Relaxed surfaces of Ta2Ga (I4/mcm)

Miller indices refer to the conventional cell with roughly a = 6.3 Å, c = 5.1 Å. A slab's termination, or an adsorbate's site, needn't be the most stable one. Unless it was free, the lattice is the bulk crystal's, which may come from another functional.

A (211) slab (8 Ga and 16 Ta atoms), relaxed in r2SCAN:
24
Lattice="5.1194 0 0 -1.3058 7.9829 0 0 0 23.5081" pbc="T T F"
Ga 1.965 5.326 7.249
Ta 0.788 0.727 7.943
Ta 3.13 2.916 8.191
Ga 0.587 3.404 8.297
Ta -0.754 5.729 8.302
Ta 1.908 7.664 8.515
Ga 4.464 1.56 9.998
Ta 1.961 5.187 10.044
Ta 1.883 2.104 10.539
Ta -0.666 7.279 10.465
Ta 4.424 4.039 10.783
Ga 1.884 7.726 11.188
Ga 0.659 5.822 12.32
Ta 4.543 1.526 12.725
Ta 1.965 3.462 12.969
Ta 3.208 6.269 13.043
Ta 1.887 0.378 13.464
Ga -0.616 4.005 13.51
Ta 0.634 5.884 14.993
Ga 3.261 2.161 15.211
Ta 3.296 7.819 15.206
Ta 0.718 2.65 15.317
Ta 3.06 4.838 15.565
Ga 1.883 0.239 16.259

A (211) slab with H added as an adsorbate (16 Ga, 1 H and 32 Ta atoms), relaxed in r2SCAN with the first 24 atoms held:
49
Lattice="3.8136 7.9829 0 -10.2387 0 0 0 0 23.5081" pbc="T T F"
Ga -3.154 5.326 5.999
Ga 1.965 5.326 5.999
Ta -9.45 0.727 6.693
Ta -4.331 0.727 6.693
Ta -7.109 2.916 6.941
Ta -1.989 2.916 6.941
Ga -4.532 3.404 7.047
Ga 0.587 3.404 7.047
Ta -5.873 5.729 7.052
Ta -0.754 5.729 7.052
Ta -3.211 7.664 7.265
Ta 1.908 7.664 7.265
Ga -5.775 1.56 8.748
Ga -0.656 1.56 8.748
Ta -3.158 5.187 8.794
Ta 1.961 5.187 8.794
Ta -5.785 7.279 9.215
Ta -0.666 7.279 9.215
Ta -8.356 2.104 9.289
Ta -3.236 2.104 9.289
Ta -5.814 4.039 9.533
Ta -0.695 4.039 9.533
Ga -3.236 7.726 9.938
Ga 1.884 7.726 9.938
Ga -4.454 5.822 11.067
Ga 0.663 5.826 11.082
Ta -5.7 1.528 11.477
Ta -0.577 1.52 11.48
Ta -8.258 3.458 11.723
Ta -3.143 3.456 11.722
Ta -7.024 6.259 11.792
Ta -1.902 6.268 11.787
Ta -8.352 0.371 12.225
Ta -3.239 0.4 12.2
Ga -5.713 4.01 12.258
Ga -0.61 3.997 12.256
Ta -4.455 5.911 13.74
Ta 0.573 5.882 13.761
Ga -6.979 2.139 13.98
Ga -1.862 2.145 13.972
Ta -1.842 7.807 13.954
Ta 3.301 7.796 13.96
Ta -4.409 2.644 14.064
Ta 0.714 2.633 14.07
Ta -7.215 4.801 14.26
Ta -2.081 4.814 14.306
Ga -8.371 0.243 15.022
Ga -3.255 0.241 14.997
H 1.253 4.42 15.064
